Relaxed structures from a DFT study of the aqueous equilibrium [CeF4(H2O)4] + F⁻ ⇌ [CeF5(H2O)2]⁻ + 2 H2O

They can include metastable forms and fragments. Learned potentials proposed many of the starting structures.

A dissolved species (1 Ce, 5 F, 2 H and 1 O atoms, charge -1, singlet), relaxed in B3LYP-D4 in a continuum of water:
9
pbc="F F F"
Ce -0.076 -0.703 -0.385
F 1.932 -1.019 0.315
F 0.701 0.47 -2.01
F -2.079 -0.294 -1.049
F -0.835 -1.241 1.554
F -0.11 -2.623 -1.34
O -0.076 1.6 0.729
H -0.102 1.606 1.7
H 0.645 2.203 0.485

A dissolved species (1 Ce, 5 F, 4 H and 2 O atoms, charge -1, singlet), relaxed in B3LYP-D4 in a continuum of water:
12
pbc="F F F"
Ce -0.003 -0.309 -0.334
F -1.863 0.772 -0.341
F -1.056 -2.17 -0.704
F 1.881 -1.344 -0.261
F 0.115 -0.218 -2.499
F 0.646 0.881 1.366
O 1.212 1.859 -1.13
O -0.703 -1.445 1.912
H 1.164 2.62 -0.53
H -1.499 -1.998 1.868
H -0.843 -0.839 2.657
H 0.949 2.191 -2.003

A dissolved species (1 Ce and 5 F atoms, charge -1, singlet), relaxed in B3LYP-D4 in a continuum of water:
6
pbc="F F F"
Ce 0 0.003 0.002
F -0.623 -0.328 2.019
F -2.039 -0.019 -0.624
F 1.139 -1.798 0.06
F 0.607 0.3 -2.026
F 0.915 1.842 0.569

A dissolved species (1 Ce, 5 F, 6 H and 3 O atoms, charge -1, singlet), relaxed in B3LYP-D4 in a continuum of water:
15
pbc="F F F"
Ce -0.242 -0.546 -0.223
F -2.293 -0.32 0.426
F -0.917 -2.557 -0.719
F 1.721 -1.453 -0.255
F -0.354 -0.277 -2.37
F 0.395 0.622 1.492
O 1.62 1.446 -1.028
O -0.287 -2.077 1.948
O -1.054 2.004 -0.745
H 2.104 1.234 -1.842
H -1.324 2.457 0.068
H -0.893 -2.82 1.797
H -0.631 -1.624 2.734
H 2.305 1.586 -0.356
H -0.15 2.325 -0.926

A dissolved species (1 Ce, 5 F, 2 H and 1 O atoms, charge -1, singlet), relaxed in B3LYP-D4 in a continuum of water:
9
pbc="F F F"
Ce -0.465 -0.059 -0.644
F -1.589 -1.247 0.754
F 0.854 1.17 -1.817
F -1.336 1.725 0.184
F 0.721 -1.782 -1.144
F -1.914 -0.292 -2.21
O 1.267 0.208 1.236
H 1.028 0.88 1.895
H 1.433 -0.602 1.746

A dissolved species (1 Ce, 5 F, 4 H and 2 O atoms, charge -1, singlet), relaxed in B3LYP-D4 in a continuum of water:
12
pbc="F F F"
Ce -0.05 -0.244 0.424
F -0.912 0.757 2.123
F 0.85 -1.191 -1.288
F 1.464 -1.119 1.706
F -1.19 -2.018 0.938
F -0.391 1.594 -0.689
O 2.074 1.263 0.491
O -2.246 -0.411 -1.002
H -2.215 0.057 -1.851
H 2.22 1.829 -0.283
H 2.913 0.801 0.644
H -2.517 -1.318 -1.213

A dissolved species (1 Ce, 5 F, 6 H and 3 O atoms, charge -1, singlet), relaxed in B3LYP-D4 in a continuum of water:
15
pbc="F F F"
Ce 0.041 -0.399 -0.323
F -2.127 -0.55 -0.319
F 0.212 0.389 -2.336
F -0.072 -2.293 -1.395
F -0.011 0.319 1.726
F 2.086 -1.037 0.035
O -1.169 2.063 -0.325
O -0.322 -2.439 1.343
O 1.733 1.706 -0.263
H -0.971 2.504 0.516
H -2.101 1.802 -0.248
H -0.953 -2.263 2.058
H -0.698 -3.182 0.846
H 2.595 1.269 -0.171
H 1.756 2.11 -1.145

A dissolved species (1 Ce, 5 F, 4 H and 2 O atoms, charge -1, singlet), relaxed in B3LYP-D4 in a continuum of water:
12
pbc="F F F"
Ce -0.316 -0.04 0.325
F -2.021 1.19 0.866
F 0.696 -0.691 -1.488
F -1.633 -1.723 0.071
F -0.23 -0.434 2.458
F 0.995 1.659 0.464
O 1.715 -1.557 0.926
O -1.323 1.168 -1.767
H 2.488 -1.51 0.342
H 2.055 -1.44 1.827
H -1.742 2.016 -1.554
H -0.683 1.361 -2.47

A dissolved species with 12 outer waters (1 Ce, 5 F, 26 H and 13 O atoms, charge -1, singlet), relaxed in B3LYP-D4 in a continuum of water:
45
pbc="F F F"
Ce -2.174 -2.396 -2.056
F -1.37 -4.21 -2.847
F -1.904 -1.408 -3.928
F -2.816 -0.511 -1.167
F -2.13 -3.247 -0.055
F -4.207 -3.045 -2.459
O 0.189 -1.717 -1.61
H 0.256 -1.652 -0.629
H 0.44 -0.818 -1.979
O -1.461 2.511 2.611
H -1.043 3.262 2.114
H -2.154 2.9 3.165
O -1.241 0.568 0.739
H -1.59 1.206 1.402
H -1.954 0.321 0.113
O 0.042 4.283 1.166
H 0.735 4.407 1.855
H 0.386 3.554 0.6
O 1.848 4.341 3.3
H 1.669 3.381 3.468
H 2.785 4.385 3.06
O 1.118 1.695 3.56
H 0.202 1.846 3.247
H 1.611 1.327 2.792
O 2.67 -1.838 1.046
H 1.695 -1.935 1.14
H 2.847 -2.121 0.121
O 2.842 -2.723 -1.624
H 3.363 -2.167 -2.223
H 1.911 -2.452 -1.779
O 0.844 2 -0.263
H 1.585 1.638 0.278
H 0.06 1.484 0.055
O -0.09 -1.831 1.194
H -0.805 -2.453 0.953
H -0.516 -0.937 1.177
O 2.697 0.838 1.412
H 3.608 1.159 1.49
H 2.764 -0.142 1.251
O 0.876 0.645 -2.611
H 1.77 0.611 -2.982
H 0.947 1.215 -1.801
O -5.226 -4.157 -4.726
H -6.189 -4.067 -4.672
H -4.892 -3.751 -3.897

A dissolved species with 12 outer waters (1 Ce, 5 F, 26 H and 13 O atoms, charge -1, singlet), relaxed in B3LYP-D4 in a continuum of water:
45
pbc="F F F"
Ce -0.369 -2.149 -1.302
F 1.421 -2.993 -0.427
F 0.946 -1.119 -2.734
F -2.173 -1.373 -2.193
F -1.476 -3.02 0.342
F -0.498 -3.843 -2.578
O -0.193 -0.126 0.117
H 0.067 -0.226 1.074
H 0.241 0.706 -0.22
O -2.807 3.079 -0.214
H -2.206 3.236 -0.979
H -2.991 2.113 -0.252
O -1.796 -2.079 2.899
H -1.702 -2.486 2.011
H -2.57 -1.473 2.804
O -1 3.301 -2.32
H -0.722 4.194 -2.573
H -0.226 2.914 -1.844
O 2.643 -1.798 1.697
H 2.217 -2.288 0.961
H 1.898 -1.331 2.134
O 4.238 -0.137 0.236
H 4.448 0.644 0.771
H 3.656 -0.697 0.814
O -2.943 0.315 -0.052
H -3.075 -0.241 -0.842
H -1.976 0.225 0.112
O -1.163 2.685 2.012
H -0.888 1.762 1.908
H -1.726 2.863 1.222
O 0.372 -0.516 2.704
H -0.433 -1.075 2.897
H 0.33 0.246 3.301
O 2.908 0.699 -2.019
H 3.387 0.346 -1.229
H 2.288 -0.009 -2.288
O -3.915 -0.355 2.425
H -3.638 -0.099 1.51
H -3.854 0.464 2.94
O 3.075 -2.618 -3.703
H 3.853 -2.084 -3.484
H 2.32 -2.088 -3.378
O 0.963 2.093 -0.837
H 1.314 2.656 -0.131
H 1.755 1.684 -1.289

A dissolved species with 12 outer waters (1 Ce, 5 F, 28 H and 14 O atoms, charge -1, singlet), relaxed in B3LYP-D4 in a continuum of water:
48
pbc="F F F"
Ce -1.553 -0.443 -1.391
F -3.249 -0.478 -2.696
F -2.171 -2.532 -1.215
F 0.412 -1.495 -1.697
F -0.772 0.668 -3.095
F -2.852 0.885 -0.265
O -0.016 1.373 -0.358
O -1.224 -1.127 1.036
H 0.918 1.098 -0.536
H -0.455 -1.748 1.062
H -0.967 -0.365 1.611
H -0.114 2.285 -0.742
O -2.242 -4.802 0.179
H -2.778 -4.621 0.966
H -2.225 -3.949 -0.318
O -0.414 1.145 2.323
H -0.203 1.387 1.388
H 0.461 0.977 2.753
O 0.86 2.72 -3.729
H 1.77 2.451 -3.458
H 0.306 1.924 -3.571
O 1.006 -2.684 0.675
H 0.85 -3.66 0.738
H 0.883 -2.443 -0.268
O 2.38 0.219 -0.968
H 1.806 -0.486 -1.341
H 2.748 -0.168 -0.14
O 3.386 1.911 -2.865
H 3.114 1.296 -2.142
H 3.845 2.638 -2.417
O -0.223 3.821 -1.492
H 0.374 4.467 -1.083
H 0.218 3.557 -2.342
O 3.01 -1.044 1.422
H 2.348 -1.757 1.225
H 3.86 -1.493 1.545
O -2.091 3.02 3.423
H -1.603 3.856 3.455
H -1.452 2.372 3.039
O 0.365 -5.331 0.803
H 0.412 -5.699 1.698
H -0.602 -5.202 0.625
O 2.056 0.601 3.404
H 2.44 -0.029 2.746
H 1.996 0.097 4.229
O -5.1 2.174 -1.052
H -5.237 2.887 -0.411
H -4.282 1.723 -0.75

A dissolved species with 12 outer waters (1 Ce, 5 F, 28 H and 14 O atoms, charge -1, singlet), relaxed in B3LYP-D4 in a continuum of water:
48
pbc="F F F"
Ce -1.561 0.073 0.673
F -3.358 0.992 -0.103
F -2.58 -1.83 0.46
F 0.375 -0.712 1.214
F -1.134 -0.39 -1.452
F -1.655 1.83 2.04
O -0.015 1.922 -0.272
O -2.046 -0.777 2.97
H -0.299 2.791 0.098
H -1.685 -1.681 3.181
H -1.738 -0.178 3.688
H -0.231 1.994 -1.235
O -2.863 3.309 -1.535
H -2.14 2.998 -2.113
H -3.14 2.498 -1.06
O -1.344 -4.202 0.986
H -0.483 -4.26 0.507
H -1.772 -3.377 0.674
O -0.739 1.892 -2.938
H -1.02 0.985 -2.705
H 0.175 1.786 -3.289
O 4.194 -0.092 -0.028
H 4.94 -0.303 -0.61
H 3.541 -0.822 -0.172
O -1.258 1.3 4.635
H -0.317 1.295 4.867
H -1.3 1.719 3.748
O 1.11 -4.462 -0.256
H 1.011 -4.765 -1.171
H 1.539 -3.573 -0.328
O 1.093 -1.212 -2.782
H 0.241 -0.964 -2.362
H 1.455 -0.359 -3.108
O -1.057 -3.239 3.5
H -1.085 -3.664 2.601
H -0.116 -3.171 3.72
O -1.349 4.177 0.675
H -1.627 3.505 1.33
H -1.939 4.013 -0.097
O 2.182 -1.924 -0.392
H 1.859 -1.665 -1.295
H 1.543 -1.494 0.218
O 2.734 2.055 -0.995
H 3.258 1.302 -0.629
H 1.844 1.981 -0.59
O 1.919 1.365 -3.476
H 2.513 1.666 -4.18
H 2.322 1.664 -2.615

A dissolved species with 12 outer waters (1 Ce, 5 F, 30 H and 15 O atoms, charge -1, singlet), relaxed in B3LYP-D4 in a continuum of water:
51
pbc="F F F"
Ce -0.372 1.449 -0.914
F -1.507 1.824 0.93
F 0.438 3.498 -0.366
F -1.996 2.642 -1.665
F -1.58 -0.073 -1.924
F 0.528 2.052 -2.766
O -0.482 -0.73 0.579
O 1.723 1.319 0.796
O 1.346 -0.384 -1.837
H -0.119 -1.537 0.146
H -0.006 -0.666 1.441
H 1.658 0.603 1.459
H 1.726 2.143 1.335
H 1.294 -1.274 -1.432
H 2.254 -0.038 -1.677
O -0.624 1.863 3.403
H -1.005 1.848 2.489
H 0.039 2.578 3.345
O 0.836 -0.966 -4.489
H 1.058 -0.722 -3.558
H 1.691 -1.12 -4.917
O -1.961 -2.721 -1.904
H -2.59 -2.963 -1.182
H -1.902 -1.737 -1.894
O 2.995 3.906 -1.301
H 2.073 3.799 -0.985
H 3.332 2.99 -1.336
O -3.651 -3.321 0.211
H -3.337 -4.106 0.685
H -3.468 -2.561 0.821
O 1.243 3.693 2.163
H 0.868 3.863 1.267
H 1.928 4.366 2.293
O -0.771 -3.268 -4.417
H -1.252 -3.175 -3.571
H -0.192 -2.473 -4.451
O 0.528 -2.839 -0.868
H -0.364 -2.987 -1.28
H 0.773 -3.661 -0.42
O -3.035 -1.05 1.575
H -2.913 -0.809 2.52
H -2.145 -0.911 1.174
O 3.592 1.071 -1.131
H 3.061 1.154 -0.3
H 4.454 0.72 -0.863
O -2.529 -0.151 4.216
H -2.092 -0.824 4.76
H -1.859 0.553 4.11
O 0.912 -0.317 2.884
H 0.37 0.423 3.26
H 1.032 -0.974 3.584

A dissolved species with 12 outer waters (1 Ce, 5 F, 30 H and 15 O atoms, charge -1, singlet), relaxed in B3LYP-D4 in a continuum of water:
51
pbc="F F F"
Ce 0.627 0.593 0.843
F 0.241 -0.012 2.951
F 1.954 2.232 1.094
F -0.819 2.103 1.467
F 0.756 -1.548 0.12
F -0.258 1.124 -1.067
O -1.713 -0.631 0.799
O 2.901 -0.361 1.902
O 2.451 0.4 -1.059
H -1.485 -1.547 0.573
H -2.075 -0.664 1.729
H 2.908 -1.346 1.832
H 2.899 -0.158 2.867
H 2.373 -0.484 -1.452
H 3.375 0.45 -0.701
O 4.818 0.602 0.246
H 4.278 0.232 0.987
H 5.487 -0.073 0.054
O -3.411 2.592 0.92
H -2.446 2.461 1.062
H -3.666 1.857 0.313
O -3.97 0.321 -0.556
H -3.843 0.261 -1.531
H -3.173 -0.1 -0.166
O -4.036 1.705 3.426
H -4.973 1.459 3.468
H -3.899 2.054 2.506
O 2.368 2.14 -3.316
H 2.388 1.566 -2.522
H 1.86 1.619 -3.978
O -3.563 0.105 -3.299
H -2.596 -0.108 -3.327
H -4.005 -0.681 -3.653
O -0.865 -0.319 -3.222
H -0.618 -1.228 -2.919
H -0.636 0.251 -2.45
O 0.844 0.626 -5.135
H 1.359 -0.117 -5.484
H 0.218 0.22 -4.483
O 2.588 -3.033 1.377
H 3.249 -3.374 0.756
H 1.873 -2.661 0.813
O -2.413 -0.522 3.378
H -2.979 0.285 3.453
H -1.491 -0.223 3.51
O -0.117 -2.725 -2.128
H 0.244 -2.344 -1.294
H 0.644 -3.135 -2.567
O 2.382 0.321 4.526
H 2.487 -0.386 5.18
H 1.48 0.199 4.155
